Relaxed structures: P4/ncc Sr3SiO5(110) on P42/mnm MgTa2O6(101)

1 cell of Sr3SiO5(110) on 2 of MgTa2O6(101), with [1-10] along [010]; the film is strained by −3.6% and −4.4% in the plane and +3.2% along its normal. The learned potential PET-MAD placed the film on the substrate, for up to three pairs of terminations. DFT then relaxed up to 6 Å on each side of the interface, with the rest of the substrate held and the rest of the film rigid, and the same atoms of each slab alone.

The interface (20 Mg, 200 O, 16 Si, 48 Sr and 40 Ta atoms), relaxed in r2SCAN+rVV10:
324
Lattice="9.4115 0 0 0 10.3119 0 0 0 57.6" pbc="T T F"
O 4.175 10.279 7.09
O 8.88 10.279 7.09
O 1.292 3.389 7.273
O 5.998 3.389 7.273
Mg 0.153 1.803 7.501
Mg 4.858 1.803 7.501
O 3.883 7.61 8.435
O 8.589 7.61 8.435
Ta 4.54 9.388 8.637
Ta 9.245 9.388 8.637
O 3.348 2.398 8.658
O 8.054 2.398 8.658
Ta 2.143 4.157 8.712
Ta 6.849 4.157 8.712
O 1.369 5.855 8.714
O 6.075 5.855 8.714
O 1.134 0.635 8.836
O 5.84 0.635 8.836
O 3.772 4.888 9.636
O 8.478 4.888 9.636
Ta 0.018 6.63 9.91
Ta 4.724 6.63 9.91
O 3.344 10.017 9.924
O 8.05 10.017 9.924
O 1.002 8.355 9.996
O 5.708 8.355 9.996
Ta 2.395 1.444 10.05
Ta 7.101 1.444 10.05
O 1.368 3.18 10.136
O 6.074 3.18 10.136
O 3.754 2.049 11.339
O 8.46 2.049 11.339
O 3.339 7.137 11.275
O 8.045 7.137 11.275
Mg 4.661 3.934 11.413
Mg 9.367 3.934 11.413
Mg 2.318 8.99 11.411
Mg 7.023 8.99 11.411
O 1.413 0.574 11.541
O 6.118 0.574 11.541
O 0.975 5.746 11.467
O 5.68 5.746 11.467
O 3.242 4.536 12.695
O 7.948 4.536 12.695
O 3.807 9.691 12.701
O 8.513 9.691 12.701
Ta 0 1.157 12.79
Ta 4.706 1.157 12.79
Ta 2.353 6.313 12.79
Ta 7.059 6.313 12.79
O 0.95 2.876 12.976
O 5.656 2.876 12.976
O 1.403 8.032 12.976
O 6.108 8.032 12.976
O 3.303 1.855 14.009
O 8.009 1.855 14.009
O 3.756 7.011 14.009
O 8.461 7.011 14.009
Ta 2.353 3.574 14.195
Ta 7.059 3.574 14.195
Ta 0 8.73 14.195
Ta 4.706 8.73 14.195
O 0.897 0.197 14.29
O 5.603 0.197 14.29
O 1.456 5.353 14.29
O 6.162 5.353 14.29
O 3.756 4.156 15.473
O 8.461 4.156 15.473
O 3.303 9.312 15.473
O 8.009 9.312 15.473
Mg 2.353 0.861 15.586
Mg 7.059 0.861 15.586
Mg 0 6.017 15.586
Mg 4.706 6.017 15.586
O 1.403 2.722 15.699
O 6.108 2.722 15.699
O 0.95 7.878 15.699
O 5.656 7.878 15.699
O 3.809 1.526 16.882
O 8.515 1.526 16.882
O 3.25 6.681 16.882
O 7.955 6.681 16.882
Ta 0 3.304 16.977
Ta 4.706 3.304 16.977
Ta 2.353 8.46 16.977
Ta 7.059 8.46 16.977
O 0.95 5.023 17.163
O 5.656 5.023 17.163
O 1.403 10.179 17.163
O 6.108 10.179 17.163
O 3.303 4.002 18.196
O 8.009 4.002 18.196
O 3.756 9.158 18.196
O 8.461 9.158 18.196
Ta 0 0.566 18.382
Ta 4.706 0.566 18.382
Ta 2.353 5.721 18.382
Ta 7.059 5.721 18.382
O 0.897 2.344 18.478
O 5.603 2.344 18.478
O 1.456 7.5 18.478
O 6.162 7.5 18.478
O 3.303 1.148 19.66
O 8.009 1.148 19.66
O 3.756 6.303 19.66
O 8.461 6.303 19.66
Mg 2.353 3.008 19.773
Mg 7.059 3.008 19.773
Mg 0 8.165 19.773
Mg 4.706 8.165 19.773
O 1.403 4.87 19.887
O 6.108 4.87 19.887
O 0.95 10.025 19.887
O 5.656 10.025 19.887
O 3.809 3.673 21.069
O 8.515 3.673 21.069
O 3.25 8.829 21.069
O 7.955 8.829 21.069
Ta 2.353 0.296 21.165
Ta 7.059 0.296 21.165
Ta 0 5.452 21.165
Ta 4.706 5.452 21.165
O 1.403 2.015 21.351
O 6.108 2.015 21.351
O 0.95 7.171 21.351
O 5.656 7.171 21.351
O 3.756 0.994 22.383
O 8.461 0.994 22.383
O 3.303 6.15 22.383
O 8.009 6.15 22.383
Ta 2.362 7.88 22.541
Ta 7.066 7.864 22.52
Ta 4.707 2.696 22.595
O 6.154 9.634 22.638
Ta 0.025 2.713 22.651
O 0.888 4.503 22.702
O 5.59 4.477 22.652
O 1.456 9.652 22.666
O 3.775 8.453 23.797
O 8.428 8.502 23.818
O 3.342 3.285 23.947
O 8.017 3.252 23.929
Mg 6.989 5.069 23.927
Mg 4.712 10.298 23.934
Mg 9.354 0.072 23.976
Mg 2.36 5.142 23.983
O 1.368 7.012 24.007
O 6.124 6.964 24.002
O 5.685 1.837 24.078
O 1.001 1.918 24.134
O 8.355 5.856 25.24
Ta 4.71 7.433 25.232
Ta 9.38 7.58 25.249
O 3.735 5.862 25.287
O 3.414 0.714 25.355
O 8.013 0.661 25.425
O 0.977 9.322 25.421
O 5.724 9.283 25.43
Ta 6.985 2.442 25.484
Ta 2.472 2.518 25.549
O 6.054 4.125 25.567
O 1.407 4.144 25.755
O 3.527 8.424 26.448
Ta 9.187 4.857 26.627
O 0.96 6.639 26.606
O 8.229 8.398 26.604
Ta 2.279 9.968 26.561
O 8.364 3.182 26.668
Ta 6.872 9.903 26.703
O 3.729 3.272 26.766
O 5.762 6.685 26.751
O 1.621 1.401 26.976
O 6.157 1.379 26.974
Ta 4.794 4.933 27.088
Mg 2.428 7.283 27.624
Mg 7.311 7.149 27.954
O 8.568 5.618 28.155
O 3.5 5.838 28.221
O 5.865 4.309 28.341
O 6.441 9.002 28.31
O 2.058 9.177 28.276
Sr 4.664 2.386 29.183
O 2.437 2.56 29.93
Sr 1.439 0.517 29.995
Sr 4.765 8.19 30.103
Sr 2.143 4.875 30.169
O 6.044 6.419 31.031
O 5.293 1.187 31.08
O 4.534 4.126 31.066
O 0.276 6.253 31.182
O 9.251 9.482 31.219
O 3.378 9.749 31.437
O 3.516 6.564 31.582
Si 4.842 5.573 31.745
Si 4.751 0.075 32.119
Sr 7.73 7.665 32.293
O 5.754 9.124 32.325
Sr 2.998 2.559 32.377
Sr 6.483 2.901 32.4
Sr 1.709 8.029 32.39
Si 9.227 0.113 32.543
Si 0.15 5.316 32.499
O 1.409 4.295 32.574
O 1.214 0.953 32.653
O 8.012 1.138 32.715
O 8.18 4.522 32.75
O 5.094 5.267 33.348
O 4.494 0.834 33.562
O 0.287 6.343 33.766
O 9.201 9.382 33.792
Sr 0.002 2.711 34.184
Sr 4.758 7.738 34.19
Sr 7.03 0.037 34.816
O 2.437 8.054 34.785
Sr 2.355 0.195 34.941
O 6.946 2.624 34.898
O 2.457 2.863 34.915
Sr 2.328 5.326 34.894
O 7.053 7.65 34.857
Sr 7.075 5.21 34.974
Sr 4.71 2.637 35.624
Sr 0 7.854 35.578
O 0.195 1.041 36.123
O 9.229 4.325 36.122
O 4.522 6.196 36.124
O 4.899 9.479 36.125
O 3.442 1.089 37.192
O 5.987 4.279 37.19
O 1.279 6.242 37.193
O 8.148 9.432 37.191
Si 0.008 0.085 37.427
Si 4.712 0.123 37.428
Sr 1.698 2.682 37.427
Sr 7.726 2.683 37.428
Si 4.713 5.241 37.428
Si 0.005 5.28 37.426
Sr 3.02 7.838 37.426
Sr 6.404 7.839 37.427
O 5.989 1.082 37.664
O 3.44 4.278 37.665
O 8.144 6.242 37.663
O 1.283 9.438 37.666
O 9.228 1.042 38.73
O 0.194 4.322 38.728
O 4.902 6.197 38.73
O 4.522 9.479 38.731
Sr 4.712 2.681 39.281
Sr 0.006 7.838 39.281
Sr 2.358 0.033 39.947
Sr 7.067 0.175 39.945
O 2.36 2.45 39.945
O 7.065 2.916 39.946
Sr 2.357 5.189 39.944
Sr 7.066 5.332 39.945
O 2.358 7.605 39.947
O 7.065 8.071 39.946
Sr 0.006 2.683 40.608
Sr 4.712 7.838 40.608
O 4.901 1.041 41.159
O 4.523 4.325 41.158
O 9.228 6.196 41.16
O 0.194 9.479 41.161
O 8.147 1.089 42.228
O 1.281 4.279 42.226
O 5.985 6.242 42.229
O 3.442 9.432 42.227
Si 0.007 0.123 42.464
Si 4.713 0.085 42.463
Sr 3.02 2.683 42.464
Sr 6.404 2.682 42.463
Si 0.007 5.241 42.464
Si 4.711 5.28 42.462
Sr 1.698 7.839 42.463
Sr 7.726 7.838 42.463
O 1.283 1.082 42.7
O 8.145 4.278 42.701
O 3.438 6.242 42.699
O 5.988 9.438 42.702
O 4.523 1.042 43.766
O 4.9 4.322 43.764
O 0.196 6.197 43.767
O 9.228 9.479 43.767
Sr 0.007 2.681 44.317
Sr 4.711 7.838 44.317
Sr 2.349 0.181 44.894
O 2.308 2.823 44.913
Sr 7.092 5.154 44.928
O 7.094 2.528 44.965
Sr 2.376 5.313 45.03
O 7.12 7.582 45.028
O 2.345 8.075 44.977
Sr 7.067 0.061 45.065
Sr 4.723 2.686 45.663
Sr 0.043 7.85 45.656
O 4.48 6.318 46.149
O 4.967 9.387 46.144
O 0.065 1.002 46.337
O 9.331 4.361 46.315
O 3.411 0.946 47.033
O 3.388 4.209 47.216
O 6.01 4.489 47.185
Si 4.741 0.123 47.388
Sr 1.78 2.595 47.353
Si 4.587 5.243 47.389
O 1.243 6.41 47.409
Sr 6.387 7.672 47.434
O 6.015 1.113 47.471
Sr 3.08 7.954 47.468
O 8.09 9.336 47.496
Si 9.353 0.045 47.649
Sr 7.61 2.807 47.57
Si 0.153 5.243 47.674
O 1.203 9.378 47.851
O 8.224 6.058 48.13
O 4.614 6.167 48.724
O 4.703 9.494 48.709
O 0.551 4.195 48.863
O 9.111 0.984 48.979
Sr 0.032 7.802 49.357
Sr 6.739 10.244 49.712
Sr 6.581 5.525 49.937
O 7.329 7.975 50.149
O 7.236 3.213 50.196
Sr 9.309 2.762 50.551

The strained slab of P4/ncc Sr3SiO5(110) alone (80 O, 16 Si and 48 Sr atoms), relaxed in r2SCAN+rVV10:
144
Lattice="9.4115 0 0 0 10.3119 0 0 0 34.56" pbc="T T F"
O 3.463 5.652 6.508
Sr 4.32 3.454 6.629
O 2.217 2.735 7.11
Sr 1.403 4.899 7.302
Sr 1.978 0.482 7.595
Sr 4.616 7.176 7.865
O 4.497 1.174 8.296
O 9.201 6.183 8.646
O 0.135 9.478 8.586
O 4.944 4.205 8.719
O 3.339 9.13 8.778
O 5.881 9.145 8.989
Si 4.613 10.126 9.204
O 1.168 4.234 9.802
Sr 7.744 7.9 9.801
Si 0.041 0.072 9.927
Sr 2.994 2.736 9.881
Si 9.265 5.178 9.934
O 3.442 6.111 9.937
Sr 1.643 7.765 9.929
O 1.385 0.991 10.024
Sr 6.388 2.467 9.954
Si 4.811 5.211 9.985
O 5.969 6.326 10
O 8.133 0.951 10.146
O 7.998 4.228 10.233
O 4.537 0.32 10.784
O 0.065 6.175 11.227
O 0.06 9.341 11.193
O 4.803 4.232 11.278
Sr 9.404 2.661 11.649
Sr 4.754 7.956 11.621
O 2.416 2.768 12.338
Sr 7.043 5.233 12.345
Sr 2.364 5.299 12.332
O 7.075 7.791 12.331
O 2.414 7.974 12.293
Sr 7.204 0.018 12.435
Sr 2.383 0.161 12.361
O 6.982 2.431 12.413
Sr 0.025 7.798 13.045
Sr 4.729 2.665 13.122
O 0.212 1.03 13.58
O 9.246 4.314 13.579
O 4.539 6.185 13.581
O 4.916 9.468 13.582
O 3.458 1.078 14.649
O 6.003 4.269 14.647
O 8.165 9.421 14.649
O 1.296 6.231 14.651
Si 0.024 0.074 14.885
Si 4.729 0.113 14.885
Sr 1.715 2.671 14.884
Sr 7.743 2.672 14.885
Si 4.73 5.23 14.885
Si 0.022 5.269 14.883
Sr 3.037 7.827 14.884
Sr 6.42 7.828 14.884
O 6.005 1.071 15.121
O 3.457 4.267 15.122
O 8.161 6.231 15.12
O 1.3 9.427 15.123
O 9.245 1.031 16.188
O 0.211 4.311 16.186
O 4.918 6.186 16.188
O 4.539 9.468 16.188
Sr 4.729 2.671 16.738
Sr 0.023 7.827 16.738
Sr 2.375 0.022 17.404
Sr 7.084 0.164 17.403
O 2.376 2.439 17.402
O 7.082 2.905 17.403
Sr 2.374 5.178 17.401
Sr 7.083 5.321 17.403
O 2.375 7.594 17.404
O 7.082 8.06 17.404
Sr 0.023 2.672 18.066
Sr 4.729 7.827 18.066
O 4.918 1.03 18.617
O 4.54 4.314 18.616
O 9.245 6.185 18.617
O 0.21 9.468 18.618
O 8.164 1.078 19.685
O 1.298 4.269 19.683
O 6.002 6.231 19.687
O 3.459 9.421 19.685
Si 0.024 0.113 19.922
Si 4.73 0.074 19.921
Sr 3.037 2.672 19.921
Sr 6.421 2.671 19.92
Si 0.024 5.23 19.921
Si 4.728 5.269 19.92
Sr 1.715 7.828 19.921
Sr 7.743 7.827 19.92
O 1.3 1.071 20.157
O 8.162 4.267 20.159
O 3.455 6.231 20.156
O 6.005 9.427 20.159
O 4.54 1.031 21.224
O 4.917 4.311 21.222
O 0.213 6.186 21.224
O 9.245 9.468 21.224
Sr 0.024 2.671 21.774
Sr 4.728 7.827 21.775
Sr 2.366 0.171 22.352
O 7.111 2.517 22.422
O 2.325 2.812 22.37
Sr 7.109 5.143 22.385
O 2.361 8.064 22.435
Sr 7.084 0.05 22.522
Sr 2.393 5.302 22.488
O 7.136 7.571 22.485
Sr 4.74 2.675 23.12
Sr 0.059 7.839 23.113
O 4.497 6.308 23.606
O 4.984 9.377 23.601
O 0.082 0.992 23.794
O 9.348 4.35 23.772
O 3.428 0.935 24.491
O 6.027 4.478 24.642
O 3.405 4.198 24.673
Si 4.758 0.112 24.845
Sr 1.797 2.584 24.81
Si 4.604 5.233 24.846
O 6.032 1.102 24.928
O 1.26 6.399 24.867
Sr 6.404 7.661 24.892
Sr 3.097 7.943 24.925
Sr 7.627 2.796 25.028
O 8.107 9.325 24.953
Si 9.37 0.034 25.107
Si 0.17 5.232 25.132
O 1.22 9.367 25.308
O 8.241 6.047 25.587
O 4.631 6.156 26.182
O 4.72 9.483 26.166
O 0.568 4.184 26.32
O 9.127 0.973 26.437
Sr 0.049 7.791 26.814
Sr 6.756 10.233 27.169
Sr 6.598 5.514 27.394
O 7.346 7.964 27.606
O 7.253 3.202 27.654
Sr 9.326 2.751 28.009

The interface (20 Mg, 200 O, 16 Si, 48 Sr and 40 Ta atoms), relaxed in r2SCAN+rVV10:
324
Lattice="9.4115 0 0 0 10.3119 0 0 0 56" pbc="T T F"
O 4.175 10.279 6.595
O 8.88 10.279 6.595
O 1.292 3.389 6.777
O 5.998 3.389 6.777
Mg 0.153 1.803 7.005
Mg 4.858 1.803 7.005
O 3.883 7.61 7.94
O 8.589 7.61 7.94
Ta 4.54 9.388 8.141
Ta 9.245 9.388 8.141
O 3.348 2.398 8.163
O 8.054 2.398 8.163
Ta 2.143 4.157 8.216
Ta 6.849 4.157 8.216
O 1.369 5.855 8.219
O 6.075 5.855 8.219
O 1.134 0.635 8.341
O 5.84 0.635 8.341
O 3.772 4.888 9.141
O 8.478 4.888 9.141
Ta 0.018 6.63 9.414
Ta 4.724 6.63 9.414
O 3.344 10.017 9.428
O 8.05 10.017 9.428
O 1.002 8.355 9.501
O 5.708 8.355 9.501
Ta 2.395 1.444 9.555
Ta 7.101 1.444 9.555
O 1.368 3.18 9.64
O 6.074 3.18 9.64
O 3.754 2.049 10.844
O 8.46 2.049 10.844
O 3.339 7.137 10.78
O 8.045 7.137 10.78
Mg 4.661 3.934 10.918
Mg 9.367 3.934 10.918
Mg 2.318 8.99 10.916
Mg 7.023 8.99 10.916
O 1.413 0.574 11.046
O 6.118 0.574 11.046
O 0.975 5.746 10.972
O 5.68 5.746 10.972
O 3.242 4.536 12.199
O 7.948 4.536 12.199
O 3.807 9.691 12.206
O 8.513 9.691 12.206
Ta 0 1.157 12.295
Ta 4.706 1.157 12.295
Ta 2.353 6.313 12.295
Ta 7.059 6.313 12.295
O 0.95 2.876 12.481
O 5.656 2.876 12.481
O 1.403 8.032 12.481
O 6.108 8.032 12.481
O 3.303 1.855 13.513
O 8.009 1.855 13.513
O 3.756 7.011 13.513
O 8.461 7.011 13.513
Ta 2.353 3.574 13.699
Ta 7.059 3.574 13.699
Ta 0 8.73 13.699
Ta 4.706 8.73 13.699
O 0.897 0.197 13.795
O 5.603 0.197 13.795
O 1.456 5.353 13.795
O 6.162 5.353 13.795
O 3.756 4.156 14.977
O 8.461 4.156 14.977
O 3.303 9.312 14.977
O 8.009 9.312 14.977
Mg 2.353 0.861 15.091
Mg 7.059 0.861 15.091
Mg 0 6.017 15.091
Mg 4.706 6.017 15.091
O 1.403 2.722 15.204
O 6.108 2.722 15.204
O 0.95 7.878 15.204
O 5.656 7.878 15.204
O 3.809 1.526 16.386
O 8.515 1.526 16.386
O 3.25 6.681 16.386
O 7.955 6.681 16.386
Ta 0 3.304 16.482
Ta 4.706 3.304 16.482
Ta 2.353 8.46 16.482
Ta 7.059 8.46 16.482
O 0.95 5.023 16.668
O 5.656 5.023 16.668
O 1.403 10.179 16.668
O 6.108 10.179 16.668
O 3.303 4.002 17.7
O 8.009 4.002 17.7
O 3.756 9.158 17.7
O 8.461 9.158 17.7
Ta 0 0.566 17.886
Ta 4.706 0.566 17.886
Ta 2.353 5.721 17.886
Ta 7.059 5.721 17.886
O 0.897 2.344 17.982
O 5.603 2.344 17.982
O 1.456 7.5 17.982
O 6.162 7.5 17.982
O 3.303 1.148 19.164
O 8.009 1.148 19.164
O 3.756 6.303 19.164
O 8.461 6.303 19.164
Mg 2.353 3.008 19.278
Mg 7.059 3.008 19.278
Mg 0 8.165 19.278
Mg 4.706 8.165 19.278
O 1.403 4.87 19.391
O 6.108 4.87 19.391
O 0.95 10.025 19.391
O 5.656 10.025 19.391
O 3.809 3.673 20.573
O 8.515 3.673 20.573
O 3.25 8.829 20.573
O 7.955 8.829 20.573
Ta 2.353 0.296 20.669
Ta 7.059 0.296 20.669
Ta 0 5.452 20.669
Ta 4.706 5.452 20.669
O 1.403 2.015 20.855
O 6.108 2.015 20.855
O 0.95 7.171 20.855
O 5.656 7.171 20.855
O 3.756 0.994 21.887
O 8.461 0.994 21.887
O 3.303 6.15 21.887
O 8.009 6.15 21.887
Ta 7.068 7.853 22.035
Ta 4.693 2.699 22.078
Ta 9.396 2.723 22.129
Ta 2.383 7.881 22.087
O 6.169 9.641 22.148
O 0.89 4.495 22.188
O 5.579 4.48 22.169
O 1.464 9.653 22.182
O 3.806 8.452 23.329
O 3.328 3.268 23.421
O 8.027 3.291 23.401
Mg 2.333 5.136 23.446
Mg 6.977 5.071 23.437
O 8.438 8.46 23.357
Mg 4.754 0.022 23.454
Mg 9.365 0.031 23.455
O 6.102 6.949 23.49
O 0.985 1.882 23.638
O 5.687 1.879 23.574
O 1.395 7.037 23.559
O 3.72 5.851 24.741
O 8.394 5.856 24.654
O 3.37 0.663 24.829
Ta 9.381 7.6 24.825
Ta 4.936 7.75 24.832
O 8.024 0.646 24.86
Ta 7.035 2.292 24.97
Ta 2.414 2.414 24.969
O 0.952 9.338 25.001
O 5.812 9.35 24.967
O 1.434 4.123 25.173
O 6.115 4.125 25.233
Ta 9.189 4.789 25.99
O 3.451 8.333 25.989
O 8.465 3.07 26.097
Ta 4.532 4.937 26.099
Ta 2.289 9.923 26.142
O 3.715 3.226 26.157
O 0.924 6.554 26.194
O 5.744 6.581 26.173
O 8.197 8.309 26.17
O 6.183 1.427 26.436
O 1.674 1.395 26.552
Ta 7.173 10.049 26.62
Mg 2.426 7.193 27.247
O 8.36 5.36 27.52
Mg 7.169 7.033 27.464
O 3.701 5.717 27.663
O 6.147 8.929 27.652
O 1.957 9.17 27.831
O 8.29 0.259 28.015
Sr 0.897 0.56 29.291
O 6.867 6.679 29.367
Sr 7.462 4.257 29.503
Sr 7.266 9.072 29.783
Sr 4.664 6.361 29.874
O 5.297 3.096 30.461
O 0.197 4.992 30.471
O 0.285 8.253 30.466
O 5.143 10.12 30.601
O 1.266 2.548 31.178
O 8.646 0.046 31.556
Si 0.321 3.812 31.573
O 3.925 7.886 31.643
O 6.106 5.235 31.732
Sr 3.359 1.512 31.773
O 8.23 3.197 31.833
Si 5.035 4.022 31.76
O 3.59 4.768 31.833
Sr 1.912 6.532 31.841
Sr 8.043 6.554 31.797
Si 4.987 9.101 31.843
Si 0.372 9.206 31.769
Sr 6.688 1.383 31.896
O 1.766 10.006 31.945
O 6.429 8.366 32.128
O 0.68 4.596 32.994
O 5.167 3.07 33.091
O 0.16 8.24 33.084
O 4.696 10.046 33.146
Sr 0.334 1.469 33.517
Sr 5.043 6.577 33.614
O 2.661 1.639 34.227
O 7.367 1.219 34.268
Sr 7.372 3.893 34.266
Sr 2.717 4.07 34.319
O 7.441 6.338 34.287
O 2.641 6.716 34.251
Sr 7.434 9.061 34.349
Sr 2.633 9.215 34.276
Sr 5.002 1.395 34.957
Sr 0.327 6.513 34.956
O 0.138 3.044 35.5
O 4.846 4.918 35.502
O 5.223 8.201 35.5
O 0.516 10.072 35.499
O 6.303 2.996 36.568
O 1.597 4.965 36.568
O 8.466 8.155 36.57
O 3.758 10.117 36.566
Sr 2.019 1.402 36.804
Sr 8.046 1.403 36.803
Si 0.326 4 36.804
Si 5.032 3.962 36.805
Sr 3.341 6.558 36.804
Sr 6.725 6.559 36.803
Si 0.328 9.117 36.803
Si 5.032 9.156 36.804
O 3.756 3.002 37.04
O 8.462 4.959 37.042
O 1.601 8.155 37.039
O 6.305 10.119 37.042
O 0.516 3.043 38.107
O 5.223 4.918 38.107
O 4.843 8.199 38.107
O 0.139 10.075 38.105
Sr 5.032 1.403 38.657
Sr 0.328 6.559 38.658
O 2.68 1.169 39.322
O 7.385 1.635 39.322
Sr 2.678 3.91 39.322
Sr 7.386 4.052 39.324
O 2.68 6.326 39.323
O 7.386 6.792 39.324
Sr 2.679 9.065 39.322
Sr 7.388 9.208 39.32
Sr 0.327 1.402 39.985
Sr 5.033 6.559 39.985
O 4.844 3.044 40.536
O 0.14 4.918 40.538
O 0.517 8.201 40.536
O 5.222 10.072 40.535
O 1.597 2.996 41.605
O 6.303 4.965 41.604
O 3.76 8.155 41.606
O 8.464 10.117 41.602
Sr 3.341 1.403 41.84
Sr 6.725 1.402 41.841
Si 0.327 3.962 41.841
Si 5.032 4 41.84
Sr 2.019 6.559 41.839
Sr 8.047 6.558 41.84
Si 5.034 9.117 41.839
Si 0.326 9.156 41.841
O 8.462 3.002 42.077
O 3.756 4.959 42.078
O 6.307 8.155 42.076
O 1.6 10.119 42.078
O 5.222 3.043 43.143
O 0.517 4.918 43.143
O 0.138 8.199 43.143
O 4.845 10.075 43.141
Sr 0.327 1.403 43.693
Sr 5.034 6.559 43.694
O 2.651 1.599 44.346
Sr 7.387 3.893 44.323
O 2.709 6.754 44.346
Sr 7.384 9.048 44.322
O 7.393 1.184 44.369
Sr 2.719 4.043 44.36
O 7.377 6.34 44.369
Sr 2.641 9.199 44.357
Sr 5.018 1.368 45.029
Sr 0.342 6.522 45.028
O 0.023 3.124 45.592
O 4.907 4.968 45.6
O 5.338 8.278 45.592
O 0.451 10.125 45.598
O 1.801 4.743 46.624
O 3.557 9.892 46.621
O 6.481 3.118 46.654
O 8.288 8.279 46.657
Sr 8.106 1.359 46.795
Si 5.09 3.928 46.839
Sr 6.666 6.517 46.794
Si 0.271 9.084 46.836
O 3.952 2.777 46.883
Si 0.345 4.054 46.904
Sr 3.332 6.578 46.937
O 1.406 7.93 46.873
Si 5.014 9.209 46.904
Sr 2.03 1.415 46.95
O 6.056 0.129 47.112
O 8.711 5.283 47.11
O 0.47 3.072 48.183
O 4.973 4.74 48.233
O 4.894 8.225 48.181
O 0.395 9.893 48.233
Sr 5.281 1.698 48.774
Sr 0.079 6.854 48.77
Sr 2.637 4.042 49.069
Sr 2.728 9.18 49.079
O 3.211 1.222 49.312
O 2.154 6.397 49.312

The strained slab of P4/ncc Sr3SiO5(110) alone (80 O, 16 Si and 48 Sr atoms), relaxed in r2SCAN+rVV10:
144
Lattice="9.4115 0 0 0 10.3119 0 0 0 33.6" pbc="T T F"
O 8.037 1.432 6.802
O 6.991 6.571 6.803
Sr 7.571 3.812 7.046
Sr 7.46 8.95 7.048
Sr 0.701 0.977 7.367
Sr 4.912 6.125 7.369
O 5.25 3.117 7.883
O 0.33 4.786 7.924
O 0.365 8.263 7.886
O 5.292 9.938 7.921
O 1.479 2.557 8.999
O 4.136 7.712 8.994
Sr 6.862 1.271 9.159
Si 0.442 3.795 9.199
Sr 8.165 6.421 9.175
Si 5.175 8.949 9.196
Sr 3.528 1.336 9.345
Si 5.109 3.917 9.286
O 6.236 5.079 9.27
Sr 2.085 6.493 9.345
Si 0.504 9.072 9.283
O 8.788 10.234 9.26
O 8.388 3.119 9.466
O 3.707 4.712 9.457
O 6.639 8.269 9.464
O 1.906 9.867 9.453
O 5.292 2.869 10.52
O 0.756 4.713 10.523
O 0.321 8.03 10.523
O 4.859 9.865 10.52
Sr 0.435 1.344 11.095
Sr 5.177 6.502 11.096
O 2.821 1.502 11.741
O 2.792 6.66 11.742
Sr 7.569 8.959 11.749
O 7.487 1.109 11.767
Sr 7.454 3.801 11.75
Sr 2.813 3.966 11.808
O 7.538 6.265 11.768
Sr 2.799 9.122 11.806
Sr 5.177 1.262 12.423
Sr 0.438 6.42 12.426
O 0.264 2.947 12.979
O 4.972 4.821 12.98
O 5.349 8.104 12.979
O 0.642 9.975 12.977
O 6.429 2.899 14.047
O 1.723 4.868 14.046
O 8.592 8.058 14.049
O 3.884 10.021 14.045
Sr 2.145 1.305 14.283
Sr 8.173 1.306 14.282
Si 0.452 3.903 14.283
Si 5.159 3.865 14.284
Sr 3.467 6.461 14.283
Sr 6.851 6.462 14.282
Si 0.454 9.021 14.281
Si 5.158 9.059 14.283
O 3.882 2.906 14.519
O 8.588 4.862 14.521
O 1.727 8.058 14.518
O 6.431 10.022 14.521
O 0.643 2.946 15.586
O 5.349 4.821 15.586
O 4.97 8.103 15.586
O 0.265 9.978 15.584
Sr 5.159 1.307 16.136
Sr 0.454 6.462 16.137
O 2.806 1.072 16.801
O 7.512 1.538 16.801
Sr 2.804 3.813 16.801
Sr 7.513 3.955 16.802
O 2.806 6.229 16.802
O 7.513 6.695 16.802
Sr 2.805 8.969 16.801
Sr 7.514 9.111 16.799
Sr 0.454 1.306 17.464
Sr 5.159 6.462 17.464
O 4.97 2.947 18.015
O 0.266 4.821 18.017
O 0.643 8.104 18.015
O 5.348 9.975 18.014
O 1.724 2.899 19.083
O 6.429 4.868 19.083
O 3.886 8.058 19.085
O 8.59 10.021 19.081
Sr 3.467 1.306 19.319
Sr 6.851 1.305 19.32
Si 0.453 3.865 19.32
Si 5.158 3.903 19.319
Sr 2.145 6.462 19.318
Sr 8.173 6.461 19.319
Si 5.16 9.021 19.318
Si 0.452 9.059 19.319
O 8.588 2.906 19.555
O 3.883 4.862 19.557
O 6.433 8.058 19.555
O 1.726 10.022 19.557
O 5.348 2.946 20.622
O 0.643 4.821 20.622
O 0.264 8.103 20.622
O 4.971 9.978 20.62
Sr 0.453 1.307 21.172
Sr 5.16 6.462 21.173
O 7.519 1.087 21.848
O 2.777 1.502 21.825
Sr 7.513 3.796 21.801
Sr 2.845 3.946 21.839
O 7.504 6.243 21.848
O 2.836 6.658 21.824
Sr 7.51 8.951 21.801
Sr 2.767 9.102 21.836
Sr 5.144 1.271 22.508
Sr 0.468 6.426 22.507
O 0.149 3.027 23.071
O 5.033 4.871 23.079
O 5.464 8.182 23.071
O 0.577 10.029 23.077
O 6.607 3.021 24.133
O 1.927 4.646 24.103
O 8.414 8.183 24.136
O 3.683 9.795 24.099
Sr 8.232 1.263 24.274
Si 5.216 3.831 24.317
Sr 6.792 6.421 24.273
Si 0.397 8.988 24.315
Sr 2.156 1.319 24.429
O 4.078 2.68 24.362
Si 0.471 3.957 24.383
Sr 3.458 6.481 24.415
O 1.532 7.834 24.352
Si 5.141 9.112 24.382
O 6.182 0.033 24.591
O 8.837 5.186 24.589
O 0.596 2.975 25.662
O 5.099 4.643 25.712
O 5.02 8.128 25.66
O 0.521 9.796 25.711
Sr 0.205 6.758 26.249
Sr 5.407 1.601 26.253
Sr 2.764 3.946 26.547
Sr 2.854 9.083 26.557
O 3.337 1.126 26.791
O 2.28 6.301 26.791
